Relaxed structures from a DFT study of interstitial H near the interface of pseudomorphic Al0.25Ga0.75As on GaAs(001)

They can include metastable forms and reference structures, such as a clean host or a free molecule. Learned potentials proposed many of the starting structures, and made any amorphous part.

A periodic cell (Al12As96Ga84H, net moment 1 μB), relaxed in r2SCAN:
193
Lattice="11.3359 0 0 0 11.3359 0 0 0 34.0223" pbc="T T T"
As 1.424 1.404 0.714
As 7.089 1.408 0.705
As 4.26 4.246 0.706
As 9.927 4.248 0.707
As 1.42 7.076 0.705
As 7.089 7.075 0.708
As 4.261 9.915 0.705
As 9.929 9.914 0.706
Ga 0.005 2.828 2.124
Ga 5.674 2.828 2.124
Ga 2.839 5.662 2.122
Ga 8.508 5.662 2.125
Ga 0.006 8.496 2.124
Ga 5.674 8.496 2.123
Ga 2.843 11.327 2.128
Ga 8.508 11.33 2.122
As 4.256 1.413 3.539
As 9.922 1.414 3.537
As 1.419 4.249 3.537
As 7.087 4.248 3.538
As 4.254 7.082 3.537
As 9.922 7.082 3.538
As 1.419 9.915 3.539
As 7.087 9.917 3.537
Ga 2.836 2.832 4.951
Ga 8.503 2.832 4.952
Ga 0.002 5.666 4.952
Ga 5.67 5.666 4.952
Ga 2.836 8.499 4.952
Ga 8.504 8.5 4.951
Ga 0.002 11.334 4.952
Ga 5.67 11.334 4.953
As 1.416 1.418 6.366
As 7.083 1.418 6.366
As 4.25 4.252 6.366
As 9.917 4.252 6.366
As 1.416 7.086 6.366
As 7.084 7.086 6.366
As 4.25 9.92 6.366
As 9.918 9.92 6.366
Ga 2.832 0.002 7.781
Ga 8.499 0.002 7.779
Ga 5.666 2.836 7.781
Ga 11.333 2.837 7.78
Ga 2.832 5.671 7.78
Ga 8.5 5.67 7.781
Ga 5.666 8.504 7.78
Ga 11.334 8.504 7.781
As 4.246 1.423 9.195
As 9.912 1.423 9.193
As 1.411 4.258 9.193
As 7.08 4.256 9.195
As 4.245 7.09 9.194
As 9.914 7.09 9.195
As 1.411 9.924 9.195
As 7.08 9.925 9.194
Ga 5.662 0.006 10.61
Ga 11.327 0.007 10.607
Ga 2.827 2.843 10.607
Ga 8.495 2.839 10.61
Ga 5.661 5.674 10.608
Ga 11.331 5.674 10.61
Ga 2.828 8.508 10.61
Ga 8.496 8.509 10.609
As 1.403 1.431 12.017
As 7.076 1.425 12.025
As 4.241 4.261 12.024
As 9.911 4.26 12.023
As 1.409 7.094 12.025
As 7.075 7.095 12.021
As 4.242 9.928 12.023
As 9.909 9.929 12.024
Ga 2.818 0.015 13.426
Ga 8.491 0.009 13.442
Ga 5.657 2.844 13.438
Ga 11.325 2.845 13.441
Ga 2.825 5.678 13.442
Ga 8.492 5.679 13.434
Ga 5.659 8.511 13.438
Ga 11.326 8.513 13.438
As 4.228 1.431 14.844
As 7.073 4.265 14.848
As 9.903 7.098 14.849
As 1.404 9.941 14.845
As 9.905 1.43 14.857
As 1.404 4.263 14.856
As 4.24 7.099 14.856
As 7.072 9.928 14.856
Ga 5.638 0.011 16.253
Ga 11.323 0.013 16.269
Ga 2.821 2.847 16.273
Ga 8.484 2.85 16.268
Ga 5.66 5.68 16.268
Ga 11.32 5.685 16.264
Ga 2.823 8.531 16.258
Ga 8.49 8.511 16.273
As 1.403 1.427 17.689
As 7.04 1.434 17.66
As 4.24 4.269 17.683
As 9.903 4.27 17.68
As 1.396 7.125 17.661
As 7.07 7.096 17.69
As 4.24 9.934 17.69
As 9.904 9.934 17.684
Ga 2.82 0.013 19.108
Ga 8.448 0.014 19.062
Ga 5.648 2.845 19.105
Ga 11.318 2.852 19.093
Ga 2.822 5.721 19.06
Ga 8.488 5.681 19.107
Ga 5.656 8.514 19.111
Ga 11.324 8.521 19.106
As 4.236 1.425 20.537
As 9.848 1.435 20.465
As 1.405 4.319 20.463
As 7.068 4.26 20.523
As 4.235 7.098 20.525
As 9.906 7.104 20.524
As 1.415 9.928 20.538
As 7.075 9.932 20.526
Al 11.239 0.002 21.855
Ga 8.484 2.845 21.945
Ga 2.834 2.935 21.866
Al 5.654 5.676 21.942
Al 11.326 5.684 21.933
Al 5.664 0.006 21.956
Ga 2.829 8.502 21.969
Ga 8.495 8.515 21.954
As 1.101 1.726 23.06
As 7.087 1.412 23.372
As 4.253 4.25 23.373
As 9.877 4.301 23.355
As 1.413 7.073 23.372
As 7.086 7.075 23.361
As 4.317 9.863 23.379
As 9.93 9.925 23.373
H 2.103 0.739 24.017
Ga 5.678 2.824 24.795
Ga 11.256 2.916 24.801
Ga 2.839 5.664 24.797
Ga 8.485 5.686 24.791
Ga 0.013 8.495 24.796
Ga 5.705 8.464 24.802
Ga 8.506 11.331 24.796
Ga 3.052 11.129 25.01
As 9.933 1.407 26.212
As 1.431 4.235 26.215
As 7.096 4.241 26.217
As 4.263 7.068 26.223
As 9.928 7.077 26.216
As 7.104 9.904 26.222
As 4.329 1.417 26.29
As 1.431 9.845 26.284
Ga 8.513 2.82 27.642
Al 5.679 5.649 27.634
Al 0.012 5.655 27.63
Ga 8.521 8.491 27.646
Al 0.021 11.326 27.636
Ga 2.843 2.815 27.654
Ga 2.85 8.444 27.689
Al 5.722 11.317 27.675
As 1.424 1.4 29.063
As 7.12 1.402 29.084
As 4.265 4.241 29.06
As 9.933 4.244 29.052
As 1.42 7.039 29.085
As 7.092 7.07 29.053
As 4.272 9.904 29.063
As 9.94 9.914 29.057
Ga 0.009 2.826 30.478
Ga 5.681 2.821 30.479
Ga 2.848 5.639 30.497
Ga 8.512 5.658 30.473
Ga 0.012 8.489 30.478
Ga 5.683 8.487 30.483
Ga 2.85 11.32 30.48
Ga 8.533 11.323 30.494
As 4.261 1.407 31.897
As 9.939 1.411 31.908
As 1.426 4.23 31.908
As 7.096 4.242 31.895
As 4.262 7.073 31.9
As 9.925 7.076 31.895
As 1.429 9.907 31.896
As 7.1 9.907 31.899
Ga 2.844 2.817 33.323
Ga 8.511 2.827 33.317
Al 0.007 5.659 33.309
Al 5.679 5.658 33.311
Ga 2.844 8.492 33.316
Ga 8.511 8.491 33.319
Al 0.016 11.325 33.314
Al 5.679 11.325 33.308

A periodic cell (Al12As96Ga84H, charge +1), relaxed in r2SCAN:
193
Lattice="11.3359 0 0 0 11.3359 0 0 0 34.0223" pbc="T T T"
As 1.409 1.418 0.708
As 7.077 1.418 0.708
As 4.248 4.258 0.708
As 9.916 4.257 0.707
As 1.409 7.086 0.707
As 7.077 7.086 0.708
As 4.249 9.925 0.708
As 9.917 9.925 0.708
Ga 2.83 0.003 2.126
Ga 8.498 0.003 2.126
Ga 5.663 2.837 2.126
Ga 11.331 2.837 2.127
Ga 2.829 5.672 2.127
Ga 8.497 5.671 2.126
Ga 5.663 8.505 2.126
Ga 11.332 8.505 2.126
As 4.249 1.418 3.539
As 9.917 1.418 3.538
As 1.413 4.253 3.539
As 7.082 4.253 3.538
As 4.249 7.086 3.538
As 9.917 7.086 3.539
As 1.414 9.921 3.538
As 7.082 9.921 3.538
Ga 5.666 0.001 4.952
Ga 11.334 0.001 4.952
Ga 2.832 2.835 4.952
Ga 8.5 2.835 4.951
Ga 5.666 5.669 4.952
Ga 11.334 5.669 4.953
Ga 2.832 8.503 4.951
Ga 8.5 8.503 4.952
As 1.416 1.416 6.367
As 7.085 1.416 6.366
As 9.918 4.25 6.366
As 4.251 4.25 6.367
As 1.417 7.084 6.366
As 7.084 7.084 6.367
As 4.251 9.917 6.366
As 9.918 9.918 6.367
Ga 0 2.833 7.779
Ga 5.669 2.833 7.777
Ga 2.834 5.667 7.779
Ga 8.502 5.666 7.778
Ga 0 8.501 7.778
Ga 5.668 8.501 7.779
Ga 2.834 11.333 7.777
Ga 8.502 11.335 7.779
As 4.254 1.412 9.191
As 9.921 1.414 9.196
As 1.419 4.248 9.195
As 7.087 4.248 9.195
As 4.253 7.082 9.196
As 9.921 7.082 9.193
As 1.419 9.915 9.195
As 7.087 9.916 9.195
Ga 2.839 2.828 10.6
Ga 8.505 2.831 10.606
Ga 0.002 5.665 10.604
Ga 5.671 5.664 10.605
Ga 2.836 8.498 10.606
Ga 8.505 8.498 10.603
Ga 0.003 11.332 10.605
Ga 5.67 11.333 10.604
As 1.425 1.411 12.02
As 7.088 1.412 12.024
As 4.256 4.242 12.02
As 9.923 4.248 12.024
As 1.419 7.079 12.024
As 7.09 7.08 12.023
As 4.255 9.915 12.024
As 9.923 9.912 12.022
Ga 0.011 2.83 13.426
Ga 5.674 2.83 13.432
Ga 2.837 5.656 13.426
Ga 8.507 5.665 13.434
Ga 0.002 8.496 13.434
Ga 5.674 8.496 13.429
Ga 2.837 11.329 13.432
Ga 8.507 11.329 13.429
As 9.934 1.409 14.84
As 4.258 7.069 14.84
As 4.254 1.413 14.852
As 1.422 4.246 14.856
As 7.093 4.245 14.854
As 9.924 7.079 14.859
As 1.422 9.91 14.854
As 7.094 9.909 14.851
Ga 8.531 2.832 16.245
Ga 2.835 8.471 16.245
Ga 5.674 11.329 16.248
Ga 2.839 2.828 16.262
Ga 0.006 5.661 16.268
Ga 5.676 5.666 16.258
Ga 8.507 8.495 16.269
Ga 0 11.327 16.258
As 1.411 1.416 17.684
As 7.121 1.401 17.653
As 9.927 4.247 17.693
As 4.25 4.255 17.684
As 1.42 7.076 17.693
As 7.089 7.075 17.688
As 4.266 9.881 17.653
As 9.928 9.914 17.688
Ga 5.754 2.879 19.024
Ga 2.788 11.249 19.024
Ga 11.316 2.809 19.11
Ga 2.858 5.687 19.11
Ga 8.507 5.666 19.105
Ga 0.001 8.496 19.105
Ga 5.677 8.49 19.101
Ga 8.513 11.326 19.101
As 4.463 1.203 20.299
As 9.899 1.419 20.54
As 1.373 4.294 20.515
As 7.09 4.255 20.542
As 4.248 7.103 20.54
As 9.909 7.093 20.529
As 1.412 9.913 20.542
As 7.113 9.89 20.524
H 3.578 2.091 21.18
Al 11.313 0 21.936
Al 5.667 5.69 21.937
Ga 8.498 2.84 21.971
Al 11.301 5.702 21.964
Ga 2.827 8.505 21.971
Ga 8.51 8.493 21.969
Al 5.736 11.266 21.991
Ga 2.523 3.145 22.292
As 1.352 1.388 23.439
As 7.075 1.426 23.385
As 4.279 4.315 23.439
As 9.909 4.265 23.385
As 1.402 7.094 23.385
As 7.072 7.087 23.382
As 4.241 9.928 23.385
As 9.916 9.931 23.382
Ga 2.845 0.002 24.838
Ga 8.492 0.004 24.811
Ga 5.664 2.822 24.838
Ga 8.489 5.678 24.812
Ga 5.662 8.51 24.811
Ga 11.324 8.514 24.812
Ga 11.282 2.854 24.855
Ga 2.813 5.721 24.855
As 4.239 1.427 26.246
As 9.887 1.419 26.248
As 1.406 4.261 26.236
As 7.078 4.259 26.23
As 4.248 7.115 26.249
As 9.907 7.095 26.225
As 1.408 9.925 26.23
As 7.079 9.924 26.226
Al 11.322 5.681 27.649
Al 5.665 0.002 27.651
Al 11.328 0.007 27.65
Ga 2.82 2.847 27.671
Ga 8.482 2.845 27.673
Al 5.66 5.675 27.65
Ga 2.822 8.521 27.673
Ga 8.494 8.508 27.657
As 1.402 1.42 29.066
As 7.068 1.418 29.07
As 4.247 4.264 29.066
As 9.913 4.264 29.065
As 1.402 7.089 29.065
As 7.074 7.088 29.063
As 4.249 9.935 29.07
As 9.914 9.929 29.063
Ga 2.826 0.01 30.491
Ga 8.495 0.005 30.488
Ga 5.657 2.841 30.492
Ga 11.326 2.842 30.489
Ga 2.824 5.677 30.489
Ga 8.493 5.676 30.489
Ga 5.661 8.508 30.488
Ga 11.326 8.509 30.489
As 4.241 1.425 31.904
As 9.911 1.424 31.9
As 1.411 4.256 31.899
As 7.079 4.256 31.9
As 4.243 7.092 31.9
As 9.911 7.092 31.901
As 1.411 9.924 31.9
As 7.08 9.923 31.9
Al 5.662 0.005 33.314
Al 11.329 0.005 33.314
Ga 2.826 2.841 33.325
Ga 8.495 2.839 33.323
Al 5.661 5.673 33.314
Al 11.329 5.673 33.314
Ga 2.827 8.508 33.323
Ga 8.495 8.507 33.324

A periodic cell (Al12As96Ga84H, charge -1), relaxed in r2SCAN:
193
Lattice="11.3359 0 0 0 11.3359 0 0 0 34.0223" pbc="T T T"
As 1.404 1.423 0.708
As 7.073 1.423 0.708
As 4.244 4.263 0.708
As 9.912 4.261 0.707
As 1.405 7.091 0.707
As 7.073 7.09 0.708
As 4.244 9.929 0.708
As 9.912 9.93 0.708
Ga 2.825 0.007 2.124
Ga 8.494 0.007 2.124
Ga 5.659 2.841 2.124
Ga 11.327 2.841 2.125
Ga 2.826 5.675 2.125
Ga 8.493 5.675 2.124
Ga 5.66 8.509 2.124
Ga 11.328 8.509 2.124
As 4.246 1.42 3.539
As 9.915 1.419 3.538
As 1.412 4.255 3.539
As 7.08 4.255 3.539
As 4.247 7.087 3.538
As 9.915 7.088 3.539
As 1.411 9.923 3.539
As 7.08 9.922 3.539
Ga 5.665 0.002 4.954
Ga 11.332 0.003 4.955
Ga 2.83 2.836 4.956
Ga 8.499 2.836 4.952
Ga 5.664 5.67 4.955
Ga 11.332 5.67 4.955
Ga 2.831 8.503 4.952
Ga 8.498 8.504 4.956
As 1.417 1.415 6.369
As 7.088 1.416 6.364
As 9.919 4.249 6.366
As 4.251 4.25 6.369
As 1.418 7.084 6.366
As 7.084 7.083 6.369
As 4.251 9.915 6.364
As 9.919 9.918 6.369
Ga 8.503 -0.001 7.787
Ga 0 2.832 7.787
Ga 5.674 2.831 7.782
Ga 2.835 5.667 7.787
Ga 8.503 5.664 7.784
Ga 0.003 8.5 7.784
Ga 5.667 8.499 7.787
Ga 2.836 11.329 7.782
As 4.264 1.403 9.185
As 9.922 1.413 9.2
As 1.421 4.245 9.196
As 7.091 4.244 9.198
As 4.254 7.08 9.2
As 9.925 7.078 9.191
As 1.423 9.912 9.198
As 7.088 9.915 9.196
Ga 2.849 2.817 10.596
Ga 8.507 2.828 10.624
Ga 0.004 5.663 10.616
Ga 5.673 5.66 10.617
Ga 2.839 8.496 10.624
Ga 8.508 8.495 10.607
Ga 0.007 11.329 10.617
Ga 5.674 11.329 10.621
As 1.443 1.406 12.012
As 7.091 1.407 12.035
As 4.261 4.224 12.012
As 9.928 4.246 12.03
As 1.421 7.074 12.03
As 7.096 7.079 12.019
As 4.26 9.912 12.035
As 9.924 9.907 12.019
Ga 0.036 2.827 13.427
Ga 2.84 5.631 13.427
Ga 8.507 5.666 13.45
Ga 0.001 8.496 13.45
Ga 5.683 8.489 13.448
Ga 8.514 11.319 13.448
Ga 5.673 2.824 13.459
Ga 2.843 11.329 13.459
As 9.975 1.395 14.817
As 4.272 7.028 14.817
As 4.259 1.408 14.877
As 1.425 4.242 14.868
As 7.104 4.241 14.857
As 9.925 7.078 14.867
As 1.426 9.899 14.857
As 7.094 9.909 14.863
Ga 8.569 2.811 16.221
Ga 2.856 8.434 16.221
Ga 2.84 2.827 16.302
Ga 5.676 5.649 16.286
Ga 0.005 5.662 16.296
Ga 8.508 8.494 16.294
Ga 0.018 11.326 16.286
Ga 5.68 11.322 16.307
As 7.158 1.441 17.624
As 4.226 9.845 17.624
As 1.406 1.424 17.717
As 9.919 4.245 17.693
As 4.243 4.261 17.717
As 1.422 7.084 17.693
As 7.081 7.077 17.703
As 9.926 9.921 17.703
Ga 8.481 0 19.113
Ga 5.729 2.843 19.059
Ga 11.325 2.849 19.143
Ga 2.817 5.678 19.143
Ga 8.498 5.658 19.122
Ga 0.009 8.505 19.122
Ga 5.667 8.522 19.114
Ga 2.824 11.274 19.059
As 4.859 0.807 19.928
As 9.897 1.424 20.546
As 4.243 7.105 20.546
As 9.938 7.064 20.532
As 1.372 4.295 20.565
As 7.065 4.264 20.554
As 1.403 9.938 20.554
As 7.142 9.861 20.559
H 3.624 2.045 21.207
Ga 8.541 8.462 21.949
Al 11.32 0.026 21.976
Ga 8.481 2.845 21.969
Al 5.641 5.683 21.976
Al 11.318 5.685 21.971
Ga 2.822 8.522 21.969
Al 5.718 11.285 21.953
Ga 2.723 2.945 22.079
As 7.046 1.437 23.388
As 1.337 1.454 23.442
As 4.213 4.33 23.443
As 9.894 4.272 23.394
As 1.395 7.109 23.395
As 7.07 7.097 23.387
As 9.906 9.933 23.387
As 4.23 9.956 23.388
Ga 2.797 0.037 24.802
Ga 8.477 0.021 24.796
Ga 5.629 2.87 24.802
Ga 11.275 2.853 24.844
Ga 2.814 5.728 24.844
Ga 8.471 5.684 24.808
Ga 5.646 8.525 24.797
Ga 11.319 8.531 24.808
As 4.226 1.44 26.229
As 1.39 4.277 26.237
As 7.06 4.266 26.236
As 9.898 7.104 26.226
As 1.4 9.943 26.236
As 7.065 9.938 26.225
As 9.869 1.432 26.256
As 4.235 7.134 26.257
Al 5.646 0.02 27.633
Al 11.312 0.02 27.64
Ga 2.81 2.857 27.644
Al 5.647 5.691 27.64
Al 11.312 5.69 27.643
Ga 8.482 8.52 27.64
Ga 8.462 2.851 27.662
Ga 2.816 8.541 27.662
As 1.394 1.432 29.063
As 7.052 1.427 29.075
As 4.235 4.272 29.063
As 9.9 4.272 29.065
As 1.395 7.103 29.065
As 7.066 7.1 29.064
As 9.903 9.937 29.064
As 4.239 9.951 29.075
Ga 2.816 0.024 30.483
Ga 8.483 0.014 30.479
Ga 5.643 2.851 30.483
Ga 11.317 2.852 30.477
Ga 2.815 5.685 30.477
Ga 8.484 5.685 30.479
Ga 5.653 8.52 30.479
Ga 11.317 8.518 30.479
As 4.232 1.434 31.908
As 9.904 1.43 31.899
As 1.403 4.264 31.899
As 7.07 4.264 31.9
As 4.237 7.099 31.899
As 9.904 7.098 31.902
As 1.403 9.932 31.9
As 7.072 9.93 31.903
Al 5.654 0.012 33.31
Al 11.322 0.012 33.309
Ga 2.818 2.849 33.319
Ga 8.488 2.846 33.315
Al 5.654 5.68 33.309
Al 11.323 5.68 33.309
Ga 2.821 8.514 33.315
Ga 8.489 8.513 33.317

A periodic cell (Al12As96Ga84H, net moment 1 μB), relaxed in r2SCAN:
193
Lattice="11.3359 0 0 0 11.3359 0 0 0 34.0223" pbc="T T T"
As 1.41 1.422 0.701
As 7.077 1.421 0.699
As 4.248 4.259 0.7
As 9.916 4.26 0.699
As 1.409 7.089 0.699
As 7.078 7.089 0.7
As 4.248 9.928 0.699
As 9.915 9.926 0.701
Ga 2.83 0.006 2.118
Ga 8.496 0.005 2.118
Ga 5.663 2.839 2.118
Ga 11.331 2.84 2.117
Ga 2.829 5.673 2.117
Ga 8.498 5.673 2.118
Ga 5.663 8.508 2.117
Ga 11.331 8.507 2.118
As 4.25 1.419 3.535
As 9.917 1.42 3.533
As 1.414 4.255 3.534
As 7.082 4.254 3.534
As 4.249 7.088 3.533
As 9.917 7.087 3.535
As 1.414 9.923 3.534
As 7.082 9.922 3.534
Ga 11.334 0.003 4.949
Ga 2.832 2.837 4.949
Ga 8.5 2.836 4.949
Ga 5.666 5.67 4.949
Ga 2.832 8.504 4.949
Ga 8.5 8.505 4.949
Ga 5.667 0.002 4.95
Ga 11.334 5.67 4.95
As 1.418 1.417 6.365
As 7.086 1.417 6.366
As 4.252 4.251 6.365
As 9.92 4.25 6.366
As 1.418 7.085 6.365
As 7.085 7.085 6.365
As 4.252 9.919 6.365
As 9.919 9.919 6.365
Ga 2.836 0 7.781
Ga 8.504 -0.001 7.783
Ga 0.001 2.833 7.783
Ga 5.669 2.833 7.781
Ga 2.835 5.667 7.782
Ga 8.503 5.668 7.781
Ga 0.001 8.501 7.781
Ga 5.669 8.501 7.782
As 4.255 1.414 9.196
As 9.924 1.413 9.199
As 1.421 4.248 9.197
As 7.089 4.248 9.195
As 4.255 7.082 9.198
As 9.923 7.082 9.196
As 1.421 9.915 9.194
As 7.089 9.916 9.197
Ga 2.838 2.83 10.616
Ga 8.506 2.831 10.615
Ga 0.004 5.664 10.615
Ga 5.673 5.664 10.615
Ga 2.837 8.499 10.615
Ga 8.507 8.498 10.616
Ga 0.007 11.329 10.616
Ga 5.672 11.333 10.615
As 1.426 1.409 12.029
As 7.091 1.412 12.028
As 4.259 4.245 12.029
As 9.925 4.246 12.028
As 1.422 7.081 12.028
As 7.092 7.078 12.029
As 4.256 9.915 12.028
As 9.928 9.911 12.029
Ga 0.005 2.824 13.446
Ga 2.841 5.663 13.446
Ga 5.673 8.496 13.446
Ga 8.513 11.332 13.446
Ga 5.675 2.828 13.453
Ga 8.509 5.661 13.453
Ga 0.005 8.491 13.455
Ga 2.846 11.331 13.455
As 4.266 1.41 14.87
As 9.923 1.413 14.863
As 1.427 4.239 14.85
As 7.094 4.243 14.865
As 4.259 7.077 14.859
As 9.927 7.07 14.87
As 1.423 9.914 14.86
As 7.098 9.91 14.85
Ga 2.842 2.832 16.285
Ga 8.509 2.828 16.3
Ga 0.007 5.634 16.286
Ga 5.676 5.66 16.287
Ga 2.841 8.496 16.28
Ga 8.505 8.495 16.285
Ga 0.007 11.33 16.286
Ga 5.703 11.329 16.286
As 1.413 1.428 17.687
As 7.111 1.404 17.718
As 4.261 4.245 17.697
As 9.932 4.226 17.718
As 1.426 7.059 17.673
As 7.091 7.075 17.697
As 4.278 9.911 17.673
As 9.909 9.924 17.687
Ga 2.858 0.008 19.068
Ga 5.68 2.825 19.127
Ga 2.849 5.67 19.124
Ga 8.511 5.657 19.127
Ga 5.667 8.488 19.124
Ga 11.328 8.479 19.069
Ga 8.566 0.029 19.181
Ga 11.307 2.77 19.181
As 1.45 9.887 20.396
As 4.239 1.421 20.531
As 7.114 4.222 20.541
As 1.412 4.256 20.515
As 4.253 7.084 20.547
As 9.916 7.097 20.531
As 7.08 9.925 20.515
As 10.046 1.29 20.669
Al 5.668 0.002 21.949
Ga 8.56 2.777 21.948
Al -0.001 5.669 21.949
Al 5.68 5.657 21.947
Ga 2.838 2.875 21.953
Ga 2.787 8.549 21.967
Ga 8.462 8.498 21.953
Al 0.337 10.999 22.281
H 1.319 10.018 23.219
As 7.062 1.438 23.367
As 1.425 1.536 23.4
As 4.256 4.275 23.374
As 9.899 4.275 23.367
As 1.396 7.089 23.363
As 7.062 7.08 23.374
As 4.248 9.94 23.363
As 9.801 9.911 23.4
Ga 2.792 0.021 24.762
Ga 8.443 0.018 24.811
Ga 5.65 2.843 24.804
Ga 11.318 2.893 24.811
Ga 2.817 5.683 24.788
Ga 8.493 5.686 24.804
Ga 5.654 8.519 24.788
Ga 11.315 8.545 24.763
As 4.239 1.418 26.216
As 9.904 1.432 26.202
As 1.412 4.279 26.235
As 7.075 4.262 26.213
As 4.233 7.103 26.208
As 9.918 7.098 26.216
As 1.4 9.937 26.21
As 7.057 9.924 26.235
Al 5.649 0.016 27.64
Al 11.324 0.013 27.623
Ga 2.834 2.841 27.634
Ga 8.494 2.843 27.634
Al 5.654 5.682 27.623
Al 11.32 5.688 27.64
Ga 2.814 8.522 27.633
Ga 8.496 8.503 27.634
As 1.402 1.427 29.047
As 4.245 4.269 29.049
As 7.068 7.092 29.049
As 9.909 9.935 29.047
As 7.075 1.425 29.053
As 9.911 4.262 29.053
As 1.404 7.099 29.055
As 4.237 9.933 29.055
Ga 2.818 0.012 30.469
Ga 8.493 0.01 30.47
Ga 5.659 2.847 30.467
Ga 11.327 2.843 30.47
Ga 2.824 5.681 30.469
Ga 8.49 5.677 30.467
Ga 5.656 8.512 30.469
Ga 11.325 8.519 30.469
As 4.241 1.428 31.886
As 9.912 1.425 31.891
As 1.41 4.26 31.889
As 7.077 4.259 31.891
As 4.242 7.095 31.891
As 9.909 7.095 31.886
As 1.407 9.929 31.893
As 7.077 9.927 31.889
Al 5.659 0.009 33.299
Al 11.328 0.009 33.305
Ga 2.827 2.843 33.307
Ga 8.495 2.842 33.308
Al 5.66 5.676 33.302
Al 11.328 5.677 33.299
Ga 2.826 8.511 33.308
Ga 8.494 8.51 33.307
